Relaxed structures: C2/c Ta6S(001) on Pnma NiGe(001)

2 cells of Ta6S(001) on 4 of NiGe(001), with [010] along [100]; the film is strained by +1.1% and −3.2% in the plane and +1.0% along its normal. The learned potential PET-MAD placed the film on the substrate, for up to three pairs of terminations. DFT then relaxed up to 6 Å on each side of the interface, with the rest of the substrate held and the rest of the film rigid, and the same atoms of each slab alone.

The interface (32 Ge, 32 Ni, 8 S and 48 Ta atoms), relaxed in r2SCAN+rVV10:
120
Lattice="0 5.3152 0 -13.7029 0 0 0 0 38.4" pbc="T T F"
Ge -12.842 1.619 7.388
Ge -9.416 1.619 7.388
Ge -5.99 1.619 7.388
Ge -2.564 1.619 7.388
Ni -11.131 0.124 7.938
Ni -7.705 0.124 7.938
Ni -4.279 0.124 7.938
Ni -0.854 0.124 7.938
Ni -11.131 2.711 8.518
Ni -7.705 2.711 8.518
Ni -4.279 2.711 8.518
Ni -0.854 2.711 8.518
Ge -12.843 4.287 9.04
Ge -9.418 4.287 9.04
Ge -5.992 4.287 9.04
Ge -2.566 4.287 9.04
Ge -11.13 1.052 10.146
Ge -7.705 1.052 10.146
Ge -4.279 1.052 10.146
Ge -0.853 1.052 10.146
Ni -12.845 2.647 10.717
Ni -9.419 2.647 10.717
Ni -5.994 2.647 10.717
Ni -2.568 2.647 10.717
Ni -12.844 5.281 11.365
Ni -9.418 5.281 11.365
Ni -5.992 5.281 11.365
Ni -2.566 5.281 11.365
Ge -11.133 3.677 11.999
Ge -7.707 3.677 11.999
Ge -4.281 3.677 11.999
Ge -0.856 3.677 11.999
Ge -12.877 1.639 12.949
Ge -9.336 1.646 12.966
Ge -5.906 1.6 13.029
Ge -2.668 1.636 12.998
Ni -0.927 0.041 13.51
Ni -11.123 0.033 13.66
Ni -7.647 0.01 13.733
Ni -4.257 5.267 13.697
Ni -11.162 2.747 14.158
Ni -0.933 2.761 14.198
Ni -7.556 2.713 14.277
Ni -4.275 2.64 14.431
Ge -12.913 4.246 14.861
Ge -9.38 4.173 14.957
Ge -2.601 4.249 15.077
Ge -5.878 4.305 15.172
Ni -9.468 1.314 15.336
Ge -0.965 1.004 15.604
Ge -11.672 1.127 15.78
Ge -7.269 1.077 16.008
Ge -4.033 1.403 16.564
Ni -13.261 2.655 16.553
Ni -2.063 2.712 16.853
Ni -6.023 2.827 16.981
Ni -13.193 5.29 17.089
Ge -9.151 2.755 17.156
Ni -8.993 5.09 17.223
Ni -2.138 5.265 17.215
Ni -5.821 0.288 17.616
Ge -11.924 3.728 18.043
Ta -3.952 3.864 18.205
Ta -10.874 1.153 18.334
Ge -0.495 1.355 18.631
Ge -7.259 3.976 18.648
Ta -1.142 3.923 19.166
Ta -7.987 1.235 19.275
Ta -3.115 1.259 19.271
Ta -9.875 3.903 19.523
Ta -5.529 2.5 20.148
Ta -12.447 5.195 20.261
Ta -5.443 5.163 20.258
Ta -12.341 2.51 20.359
Ta -1.165 1.343 21.215
Ta -3.087 3.794 21.195
Ta -9.945 1.139 21.277
Ta -7.909 3.962 21.266
Ta -6.998 1.162 22.179
Ta -0.181 3.833 22.197
Ta -3.999 1.226 22.304
Ta -10.851 3.886 22.354
Ta -5.631 3.826 22.933
Ta -12.519 1.172 22.961
S -8.829 2.531 23.011
S -2.001 5.196 22.986
S -5.565 0.74 24.138
Ta -1.87 2.127 24.172
S -12.432 3.395 24.153
Ta -8.721 4.785 24.172
Ta -10.39 2.104 24.818
Ta -3.538 4.761 24.818
Ta -7.351 2.184 24.939
Ta -0.5 4.841 24.939
Ta -4.44 2.195 25.85
Ta -11.292 4.852 25.85
Ta -13.286 2.008 25.976
Ta -6.434 4.666 25.976
Ta -8.845 0.808 26.825
Ta -1.994 3.466 26.825
Ta -2.066 0.811 26.851
Ta -8.917 3.468 26.851
Ta -11.324 2.04 27.772
Ta -4.472 4.697 27.772
Ta -6.427 2.123 27.872
Ta -13.279 4.781 27.872
Ta -3.547 2.186 28.75
Ta -10.398 4.843 28.75
Ta -0.584 2.125 28.91
Ta -7.436 4.783 28.91
Ta -8.871 2.17 29.436
Ta -2.02 4.827 29.436
S -5.116 0.651 29.858
S -11.967 3.308 29.858
Ta -12.518 0.645 30.303
Ta -5.666 3.303 30.303
S -9.284 0.133 30.89
S -2.433 2.791 30.89
Ta -7.063 1.003 31.104
Ta -0.211 3.661 31.104

The strained slab of C2/c Ta6S(001) alone (8 S and 48 Ta atoms), relaxed in r2SCAN+rVV10:
56
Lattice="0 5.3152 0 -13.7029 0 0 0 0 25.6" pbc="T T F"
Ta -10.608 1.234 6.533
Ta -3.756 3.891 6.533
Ta -8.117 1.211 7.348
Ta -1.266 3.869 7.348
Ta -3.07 1.293 7.427
Ta -9.921 3.951 7.427
Ta -12.386 2.588 8.082
Ta -5.534 5.246 8.082
Ta -5.59 2.596 8.15
Ta -12.442 5.253 8.15
Ta -1.15 1.393 9.143
Ta -8.002 4.05 9.143
Ta -10.027 1.215 9.316
Ta -3.176 3.873 9.316
Ta -7.06 1.226 10.108
Ta -0.208 3.883 10.108
Ta -4.049 1.269 10.242
Ta -10.9 3.927 10.242
Ta -12.56 1.244 10.866
Ta -5.708 3.901 10.866
S -8.837 2.641 10.958
S -1.986 5.299 10.958
S -5.61 0.805 12.073
Ta -1.89 2.206 12.109
S -12.462 3.462 12.073
Ta -8.741 4.864 12.109
Ta -10.41 2.183 12.756
Ta -3.558 4.84 12.756
Ta -7.371 2.263 12.877
Ta -0.52 4.92 12.877
Ta -4.46 2.273 13.788
Ta -11.312 4.931 13.788
Ta -13.306 2.087 13.913
Ta -6.454 4.745 13.913
Ta -8.865 0.887 14.762
Ta -2.085 0.889 14.789
Ta -8.937 3.547 14.789
Ta -2.014 3.545 14.762
Ta -11.344 2.119 15.71
Ta -4.492 4.776 15.71
Ta -6.447 2.202 15.81
Ta -13.299 4.86 15.81
Ta -3.567 2.265 16.688
Ta -10.418 4.922 16.688
Ta -0.604 2.204 16.848
Ta -7.456 4.862 16.848
Ta -8.892 2.248 17.373
Ta -2.04 4.906 17.373
S -5.136 0.73 17.795
S -11.988 3.387 17.795
Ta -12.538 0.724 18.241
Ta -5.686 3.382 18.241
S -9.305 0.212 18.827
S -2.453 2.87 18.827
Ta -7.083 1.082 19.041
Ta -0.231 3.74 19.041
